Relaxed surfaces of Ba2Ni2Si (R-3m)

Miller indices refer to the conventional cell with roughly a = 4.1 Å, c = 28.9 Å. A slab's termination, or an adsorbate's site, needn't be the most stable one. Unless it was free, the lattice is the bulk crystal's, which may come from another functional.

A (0001) slab with N added as an adsorbate (Ba6NNi6Si3, net moment 1.5 μB), relaxed in RPBE with the first 9 atoms held:
16
Lattice="0 7.0212 0 -6.0805 3.5106 0 0 0 21.0821" pbc="T T F"
Ba 0 0 6.637
Ba -2.027 3.511 6.637
Ba -4.054 7.021 6.637
Ni -4.054 2.34 8.835
Ni 0 2.34 8.835
Ni -2.027 5.851 8.835
Si -2.027 1.17 9.291
Si -4.054 4.681 9.291
Si 0 4.681 9.291
Ni 0 0 9.694
Ni -4.054 7.021 9.694
Ni -2.027 3.511 9.948
N -2.027 3.511 11.895
Ba -6.038 5.826 12.099
Ba -2.027 5.9 12.099
Ba -4.096 9.337 12.099

A (0001) slab with Cl added as an adsorbate (Ba6ClNi6Si3, net moment 1.3 μB), relaxed in RPBE with the first 9 atoms held:
16
Lattice="0 7.0212 0 -6.0805 3.5106 0 0 0 21.0821" pbc="T T F"
Ba 0 0 6.637
Ba -2.027 3.511 6.637
Ba -4.054 7.021 6.637
Ni -4.054 2.34 8.835
Ni 0 2.34 8.835
Ni -2.027 5.851 8.835
Si -2.027 1.17 9.291
Si -4.054 4.681 9.291
Si 0 4.681 9.291
Ni -0.006 0.003 9.759
Ni -2.027 3.504 9.759
Ni -4.048 7.025 9.759
Ba -4.029 2.326 11.917
Ba -0.025 2.326 11.917
Ba -2.027 5.88 11.917
Cl -2.027 1.17 14.089

A (0001) slab with Cl added as an adsorbate (Ba6ClNi6Si3, net moment 1.3 μB), relaxed in RPBE with the first 9 atoms held:
16
Lattice="0 7.0212 0 -6.0805 3.5106 0 0 0 21.0821" pbc="T T F"
Ba 0 0 6.637
Ba -2.027 3.511 6.637
Ba -4.054 7.021 6.637
Ni -4.054 2.34 8.835
Ni 0 2.34 8.835
Ni -2.027 5.851 8.835
Si -2.027 1.17 9.291
Si -4.054 4.681 9.291
Si 0 4.681 9.291
Ni -2.027 3.511 9.742
Ni 0 0 9.76
Ni -4.054 7.021 9.76
Ba -4.006 2.369 11.917
Ba -0.049 2.369 11.917
Ba -2.027 5.795 11.917
Cl -2.027 3.511 14.127

A (0001) slab (Ba2Ni2Si, net moment 1 μB), relaxed in r2SCAN:
5
Lattice="4.0537 0 0 -2.0268 3.5106 0 0 0 21.0328" pbc="T T F"
Ba 0 0 7.921
Ni 0 2.34 10.095
Si 2.027 1.17 10.516
Ni 0 0 10.938
Ba 0 2.34 13.112

A (0001) slab with H added as an adsorbate (Ba6HNi6Si3, net moment 2.2 μB), relaxed in r2SCAN with the first 9 atoms held:
16
Lattice="0 7.0212 0 -6.0805 3.5106 0 0 0 21.0328" pbc="T T F"
Ba 0 0 6.671
Ba -2.027 3.511 6.671
Ba -4.054 7.021 6.671
Ni -4.054 2.34 8.845
Ni 0 2.34 8.845
Ni -2.027 5.851 8.845
Si -2.027 1.17 9.266
Si -4.054 4.681 9.266
Si 0 4.681 9.266
Ni -2.026 3.51 9.607
Ni 0 0 9.669
Ni -4.054 7.021 9.669
Ba -3.987 2.384 11.902
Ba -0.065 2.378 11.902
Ba -2.031 5.772 11.902
H -2.024 3.509 13.118

A (0001) slab with H added as an adsorbate (Ba6HNi6Si3, net moment 2 μB), relaxed in r2SCAN with the first 9 atoms held:
16
Lattice="0 7.0212 0 -6.0805 3.5106 0 0 0 21.0328" pbc="T T F"
Ba 0 0 6.671
Ba -2.027 3.511 6.671
Ba -4.054 7.021 6.671
Ni -4.054 2.34 8.845
Ni 0 2.34 8.845
Ni -2.027 5.851 8.845
Si -2.027 1.17 9.266
Si -4.054 4.681 9.266
Si 0 4.681 9.266
Ni -6.079 3.51 9.661
Ni -2.027 3.512 9.661
Ni -4.055 7.02 9.661
Ba -3.999 2.309 11.905
Ba -0.054 2.309 11.905
Ba -2.027 5.914 11.905
H -2.027 1.17 13.139

A (0001) slab with N added as an adsorbate (Ba6NNi6Si3, net moment 2.4 μB), relaxed in r2SCAN with the first 9 atoms held:
16
Lattice="0 7.0212 0 -6.0805 3.5106 0 0 0 21.0328" pbc="T T F"
Ba 0 0 6.671
Ba -2.027 3.511 6.671
Ba -4.054 7.021 6.671
Ni -4.054 2.34 8.845
Ni 0 2.34 8.845
Ni -2.027 5.851 8.845
Si -2.027 1.17 9.266
Si -4.054 4.681 9.266
Si 0 4.681 9.266
Ni 0 0 9.625
Ni -2.027 3.511 9.625
Ni -4.054 7.021 9.894
N -4.054 7.021 11.809
Ba -0.034 2.322 12.028
Ba -4.054 2.379 12.028
Ba -1.994 5.832 12.029

A (0001) slab with Cl added as an adsorbate (Ba6ClNi6Si3, net moment 1.7 μB), relaxed in r2SCAN with the first 9 atoms held:
16
Lattice="0 7.0212 0 -6.0805 3.5106 0 0 0 21.0328" pbc="T T F"
Ba 0 0 6.671
Ba -2.027 3.511 6.671
Ba -4.054 7.021 6.671
Ni -4.054 2.34 8.845
Ni 0 2.34 8.845
Ni -2.027 5.851 8.845
Si -2.027 1.17 9.266
Si -4.054 4.681 9.266
Si 0 4.681 9.266
Ni -0.006 0.003 9.697
Ni -2.027 3.504 9.696
Ni -4.048 7.025 9.696
Ba -4.039 2.332 11.863
Ba -0.02 2.332 11.863
Ba -2.03 5.873 11.863
Cl -2.03 1.172 13.937

A (0001) slab with Cl added as an adsorbate (Ba6ClNi6Si3, net moment 1.6 μB), relaxed in r2SCAN with the first 9 atoms held:
16
Lattice="0 7.0212 0 -6.0805 3.5106 0 0 0 21.0328" pbc="T T F"
Ba 0 0 6.671
Ba -2.027 3.511 6.671
Ba -4.054 7.021 6.671
Ni -4.054 2.34 8.845
Ni 0 2.34 8.845
Ni -2.027 5.851 8.845
Si -2.027 1.17 9.266
Si -4.054 4.681 9.266
Si 0 4.681 9.266
Ni 0 0 9.711
Ni -2.027 3.511 9.711
Ni -4.054 7.021 9.689
Ba -6.034 5.879 11.846
Ba -2.075 5.879 11.846
Ba -4.054 9.307 11.846
Cl -4.054 7.021 13.98

A (0001) slab with CO2H added as an adsorbate (Ba6CHNi6O2Si3, net moment 0.1 μB), relaxed in r2SCAN with the first 9 atoms held:
19
Lattice="0 7.0212 0 -6.0805 3.5106 0 0 0 21.0328" pbc="T T F"
Ba 0 0 6.671
Ba -2.027 3.511 6.671
Ba -4.054 7.021 6.671
Ni -4.054 2.34 8.845
Ni 0 2.34 8.845
Ni -2.027 5.851 8.845
Si -2.027 1.17 9.266
Si -4.054 4.681 9.266
Si 0 4.681 9.266
Ni -4.057 7.022 9.649
Ni -6.078 3.513 9.653
Ni -2.027 3.512 9.653
Ba -2.039 5.89 11.845
Ba -0.042 2.307 11.925
Ba -4.008 9.319 11.911
C -2.083 1.203 13.517
O -3.106 7.574 13.893
O -0.821 0.552 14.001
H -1.061 7.058 14.788

A (0001) slab with CO2H added as an adsorbate (Ba6CHNi6O2Si3, net moment 1.8 μB), relaxed in r2SCAN with the first 9 atoms held:
19
Lattice="0 7.0212 0 -6.0805 3.5106 0 0 0 21.0328" pbc="T T F"
Ba 0 0 6.671
Ba -2.027 3.511 6.671
Ba -4.054 7.021 6.671
Ni -4.054 2.34 8.845
Ni 0 2.34 8.845
Ni -2.027 5.851 8.845
Si -2.027 1.17 9.266
Si -4.054 4.681 9.266
Si 0 4.681 9.266
Ni -2.023 3.51 9.694
Ni -4.058 7.02 9.692
Ni -0.001 7.02 9.659
Ba -4.119 9.345 11.845
Ba -6.074 5.779 11.924
Ba -1.95 5.842 11.852
O -0.026 5.655 13.896
C -6.038 10.427 13.856
O -5.987 4.011 15.078
H -6.027 10.334 15.761

A (0001) slab with CO2H added as an adsorbate (Ba6CHNi6O2Si3, net moment 0.3 μB), relaxed in r2SCAN with the first 9 atoms held:
19
Lattice="0 7.0212 0 -6.0805 3.5106 0 0 0 21.0328" pbc="T T F"
Ba 0 0 6.671
Ba -2.027 3.511 6.671
Ba -4.054 7.021 6.671
Ni -4.054 2.34 8.845
Ni 0 2.34 8.845
Ni -2.027 5.851 8.845
Si -2.027 1.17 9.266
Si -4.054 4.681 9.266
Si 0 4.681 9.266
Ni 0 0.002 9.653
Ni -2.026 3.508 9.668
Ni -4.056 7.022 9.673
Ba -1.995 5.835 11.832
Ba -6.072 5.805 11.922
Ba -4.12 9.39 11.903
C -6.035 10.494 13.555
O -6.075 9.274 13.894
O -1.055 0.725 14.125
H -1.434 7.215 14.847

A (0001) slab with CO2H added as an adsorbate (Ba6CHNi6O2Si3, net moment 1.9 μB), relaxed in r2SCAN with the first 9 atoms held:
19
Lattice="0 7.0212 0 -6.0805 3.5106 0 0 0 21.0328" pbc="T T F"
Ba 0 0 6.671
Ba -2.027 3.511 6.671
Ba -4.054 7.021 6.671
Ni -4.054 2.34 8.845
Ni 0 2.34 8.845
Ni -2.027 5.851 8.845
Si -2.027 1.17 9.266
Si -4.054 4.681 9.266
Si 0 4.681 9.266
Ni -2.026 3.512 9.644
Ni -4.048 7.019 9.679
Ni -0.009 7.021 9.661
Ba -3.988 2.369 11.825
Ba -0.057 2.358 11.829
Ba -2.017 5.828 12.038
O -2.084 8.187 13.639
O -2.007 3.396 13.7
C -2.054 2.267 14.267
H -2.071 2.237 15.369

A (0001) slab with C added as an adsorbate (Ba6CNi6Si3, net moment 3.3 μB), relaxed in r2SCAN with the first 9 atoms held:
16
Lattice="0 7.0212 0 -6.0805 3.5106 0 0 0 21.0328" pbc="T T F"
Ba 0 0 6.671
Ba -2.027 3.511 6.671
Ba -4.054 7.021 6.671
Ni -4.054 2.34 8.845
Ni 0 2.34 8.845
Ni -2.027 5.851 8.845
Si -2.027 1.17 9.266
Si -4.054 4.681 9.266
Si 0 4.681 9.266
Ni 0 0 9.631
Ni -2.027 3.511 9.631
Ni -4.054 7.021 9.944
C -4.054 7.022 11.718
Ba -0.148 2.254 12.039
Ba -4.053 2.511 12.039
Ba -1.88 5.766 12.04

A (0001) slab with C added as an adsorbate (Ba6CNi6Si3, net moment 2.4 μB), relaxed in r2SCAN with the first 9 atoms held:
16
Lattice="0 7.0212 0 -6.0805 3.5106 0 0 0 21.0328" pbc="T T F"
Ba 0 0 6.671
Ba -2.027 3.511 6.671
Ba -4.054 7.021 6.671
Ni -4.054 2.34 8.845
Ni 0 2.34 8.845
Ni -2.027 5.851 8.845
Si -2.027 1.17 9.266
Si -4.054 4.681 9.266
Si 0 4.681 9.266
Ni -2.013 3.519 9.592
Ni -5.97 3.523 9.777
Ni -3.988 7.111 9.777
C -5.156 8.725 10.73
Ba -1.524 6.013 11.9
Ba -5.689 6.205 11.9
Ba -3.409 2.712 12.165

A (0001) slab with O added as an adsorbate (Ba6Ni6OSi3, net moment 1.3 μB), relaxed in r2SCAN with the first 9 atoms held:
16
Lattice="0 7.0212 0 -6.0805 3.5106 0 0 0 21.0328" pbc="T T F"
Ba 0 0 6.671
Ba -2.027 3.511 6.671
Ba -4.054 7.021 6.671
Ni -4.054 2.34 8.845
Ni 0 2.34 8.845
Ni -2.027 5.851 8.845
Si -2.027 1.17 9.266
Si -4.054 4.681 9.266
Si 0 4.681 9.266
Ni 0 0 9.612
Ni -2.027 3.51 9.612
Ni -4.053 7.021 9.612
Ba -3.962 2.288 11.998
Ba -0.091 2.288 11.998
Ba -2.026 5.957 11.998
O -2.026 1.171 12.786

A (0001) slab with O added as an adsorbate (Ba6Ni6OSi3, net moment 1.5 μB), relaxed in r2SCAN with the first 9 atoms held:
16
Lattice="0 7.0212 0 -6.0805 3.5106 0 0 0 21.0328" pbc="T T F"
Ba 0 0 6.671
Ba -2.027 3.511 6.671
Ba -4.054 7.021 6.671
Ni -4.054 2.34 8.845
Ni 0 2.34 8.845
Ni -2.027 5.851 8.845
Si -2.027 1.17 9.266
Si -4.054 4.681 9.266
Si 0 4.681 9.266
Ni 0 0 9.535
Ni -2.027 3.511 9.635
Ni -4.054 7.021 9.635
Ba 0 2.269 12.005
Ba -4.116 2.376 12.005
Ba -1.965 5.887 12.005
O 0 0 12.667

A (0001) slab with CH3 added as an adsorbate (Ba6CH3Ni6Si3, net moment 1.9 μB), relaxed in r2SCAN with the first 9 atoms held:
19
Lattice="0 7.0212 0 -6.0805 3.5106 0 0 0 21.0328" pbc="T T F"
Ba 0 0 6.671
Ba -2.027 3.511 6.671
Ba -4.054 7.021 6.671
Ni -4.054 2.34 8.845
Ni 0 2.34 8.845
Ni -2.027 5.851 8.845
Si -2.027 1.17 9.266
Si -4.054 4.681 9.266
Si 0 4.681 9.266
Ni -0.003 0.002 9.675
Ni -2.027 3.508 9.675
Ni -4.051 7.023 9.675
Ba -3.992 2.306 11.908
Ba -0.065 2.306 11.908
Ba -2.028 5.926 11.907
C -2.031 8.192 13.745
H -2.034 2.173 14.216
H -2.904 7.687 14.204
H -1.163 7.688 14.214

A (0001) slab with CH3 added as an adsorbate (Ba6CH3Ni6Si3, net moment 2.1 μB), relaxed in r2SCAN with the first 9 atoms held:
19
Lattice="0 7.0212 0 -6.0805 3.5106 0 0 0 21.0328" pbc="T T F"
Ba 0 0 6.671
Ba -2.027 3.511 6.671
Ba -4.054 7.021 6.671
Ni -4.054 2.34 8.845
Ni 0 2.34 8.845
Ni -2.027 5.851 8.845
Si -2.027 1.17 9.266
Si -4.054 4.681 9.266
Si 0 4.681 9.266
Ni 0 0 9.615
Ni -2.027 3.511 9.654
Ni -4.054 7.021 9.654
Ba 0 2.245 11.909
Ba -4.138 2.39 11.909
Ba -1.944 5.9 11.909
C -0.003 0.001 13.788
H -5.215 4.014 14.256
H -0.002 6.018 14.254
H -0.873 7.523 14.253
